Relaxed crystal structures

AgTaS3 (P-1), relaxed in r2SCAN:
{"group": "P-1", "cell": {"a": 6.321, "b": 6.326, "c": 6.687, "alpha": 80.32, "beta": 68.44, "gamma": 60.35}, "sites": [["Ag", "2i", 0.1571, 0.4869, 0.1266], ["Ta", "2i", 0.3126, 0.8533, 0.5294], ["S", "2i", 0.1011, 0.8618, 0.2706], ["S", "2i", 0.289, 0.5003, 0.7157], ["S", "2i", 0.4668, 0.1134, 0.2663]]}

Ag2MoS4 (I-42m), relaxed in r2SCAN:
{"group": "I-42m", "cell": {"a": 5.889, "c": 10.107}, "sites": [["Mo", "2a", 0, 0, 0], ["Ag", "4c", 0, 0.5, 0], ["S", "8i", 0.2115, 0.2115, 0.1365]]}

AgAlZrS4 (Imma), relaxed in r2SCAN:
{"group": "Imma", "cell": {"a": 7.517, "b": 7.237, "c": 10.64}, "sites": [["Ag", "4e", 0, 0.25, 0.3934], ["Al", "4a", 0, 0, 0], ["Zr", "4d", 0.25, 0.25, 0.75], ["S", "8h", 0, 0.9905, 0.2359], ["S", "8i", 0.2134, 0.25, 0.9923]]}

AgInS2 (Cm), relaxed in r2SCAN:
{"group": "Cm", "cell": {"a": 6.572, "b": 11.585, "c": 7.354, "beta": 107.94}, "sites": [["Ag", "2a", 0, 0, 0], ["Ag", "4b", 0.0796, 0.3707, 0.9678], ["In", "2a", 0.1413, 0, 0.4595], ["In", "4b", 0.1391, 0.3379, 0.4439], ["S", "2a", 0.4061, 0, 0.216], ["S", "2a", 0.8727, 0, 0.652], ["S", "4b", 0.3748, 0.1665, 0.6406], ["S", "4b", 0.4077, 0.335, 0.2394]]}

AgTaS3 (P31), relaxed in r2SCAN:
{"group": "P3_1", "cell": {"a": 6.337, "c": 18.725}, "sites": [["Ta", "3a", 0.4271, 0.2314, 0.5098], ["Ta", "3a", 0.0744, 0.5551, 0.4883], ["Ag", "3a", 0.733, 0.8844, 0.6218], ["Ag", "3a", 0.7273, 0.8775, 0.3759], ["S", "3a", 0.1115, 0.8812, 0.5729], ["S", "3a", 0.3627, 0.5144, 0.5733], ["S", "3a", 0.7531, 0.2673, 0.577], ["S", "3a", 0.1137, 0.2504, 0.4253], ["S", "3a", 0.7332, 0.5066, 0.4225], ["S", "3a", 0.3678, 0.8939, 0.424]]}

AgNbS3 (P31), relaxed in r2SCAN:
{"group": "P3_1", "cell": {"a": 6.361, "c": 18.651}, "sites": [["Nb", "3a", 0.4231, 0.24, 0.5105], ["Nb", "3a", 0.069, 0.5629, 0.4799], ["Ag", "3a", 0.7316, 0.8929, 0.6181], ["Ag", "3a", 0.7235, 0.8854, 0.3718], ["S", "3a", 0.105, 0.8855, 0.5693], ["S", "3a", 0.3611, 0.5265, 0.5696], ["S", "3a", 0.752, 0.2732, 0.5736], ["S", "3a", 0.108, 0.2538, 0.4213], ["S", "3a", 0.7248, 0.5137, 0.4186], ["S", "3a", 0.3672, 0.9027, 0.4197]]}

AgTaS3 (Pnma), relaxed in r2SCAN:
{"group": "Pnma", "cell": {"a": 16.267, "b": 3.489, "c": 8.087}, "sites": [["Ta", "4c", 0.0853, 0.25, 0.1378], ["Ag", "4c", 0.2023, 0.75, 0.3713], ["S", "4c", 0.0767, 0.75, 0.9207], ["S", "4c", 0.0472, 0.75, 0.3354], ["S", "4c", 0.2277, 0.25, 0.1388]]}

AgTaS3 (Cc), relaxed in r2SCAN:
{"group": "Cc", "cell": {"a": 6.345, "b": 10.961, "c": 12.713, "beta": 100.99}, "sites": [["Ta", "4a", 0.506, 0.9277, 0.016], ["Ta", "4a", 0.4981, 0.2518, 0.9878], ["Ag", "4a", 0.0805, 0.1009, 0.1855], ["Ag", "4a", 0.9317, 0.1007, 0.8171], ["S", "4a", 0.8672, 0.9094, 0.1119], ["S", "4a", 0.8539, 0.2819, 0.1149], ["S", "4a", 0.4273, 0.0985, 0.1179], ["S", "4a", 0.146, 0.2838, 0.8909], ["S", "4a", 0.1513, 0.9102, 0.8909], ["S", "4a", 0.5837, 0.0898, 0.8848]]}
